Relaxed point defects in MoIrSi (Pnma)

Each is one defect in a periodic cell, named by the atoms that it adds and removes. Nearby atoms may have rearranged, and its site needn't be the most stable one. Unless it was free, the lattice is the bulk crystal's, which may come from another functional.

One interstitial H atom (HIr16Mo16Si16, net moment 0.2 μB), relaxed in r2SCAN with the lattice free:
49
Lattice="6.2323 0 7.1046 6.2309 0 -7.1036 -6.2316 7.7022 -0.0005" pbc="T T T"
Si 4.754 0.96 -6.243
Mo 2.958 2.88 -5.902
Mo -0.16 6.734 -4.774
Si 1.653 4.789 -4.431
Ir 4.039 0.95 -3.998
Ir 4.029 4.808 -4.006
Ir 2.222 2.872 -3.101
Ir 2.225 6.734 -3.088
H 0.26 6.734 -2.979
Si 4.605 2.887 -2.69
Si -1.686 6.734 -2.665
Si 4.612 6.734 -2.691
Mo 6.41 0.984 -2.363
Mo 0.178 4.781 -2.364
Mo 6.405 4.809 -2.351
Mo 3.282 0.961 -1.201
Mo 9.523 0.961 -1.205
Mo 3.291 4.804 -1.206
Si 1.491 2.881 -0.865
Si 7.723 2.884 -0.865
Si 1.51 6.734 -0.83
Ir -0.899 2.885 -0.457
Ir 5.332 2.88 -0.456
Ir -0.898 6.734 -0.461
Ir 5.329 6.734 -0.457
Ir 0.912 0.958 0.447
Ir 7.146 0.96 0.449
Ir 0.914 4.805 0.449
Ir 7.144 4.807 0.448
Si 4.756 0.954 0.859
Si -1.475 4.811 0.859
Si 4.755 4.806 0.862
Mo 2.959 2.885 1.202
Mo -3.273 6.734 1.204
Mo 2.968 6.734 1.213
Mo -0.16 2.887 2.346
Mo 6.072 2.878 2.347
Mo -0.165 6.734 2.343
Si 1.654 0.976 2.673
Si 7.873 0.956 2.682
Si 1.642 4.809 2.681
Ir 4.03 0.957 3.098
Ir 4.039 4.815 3.106
Ir 2.223 2.893 4.003
Ir 2.198 6.734 4
Si 4.606 2.878 4.414
Mo 6.406 0.956 4.753
Mo 3.283 4.804 5.903
Si 1.488 6.734 6.243
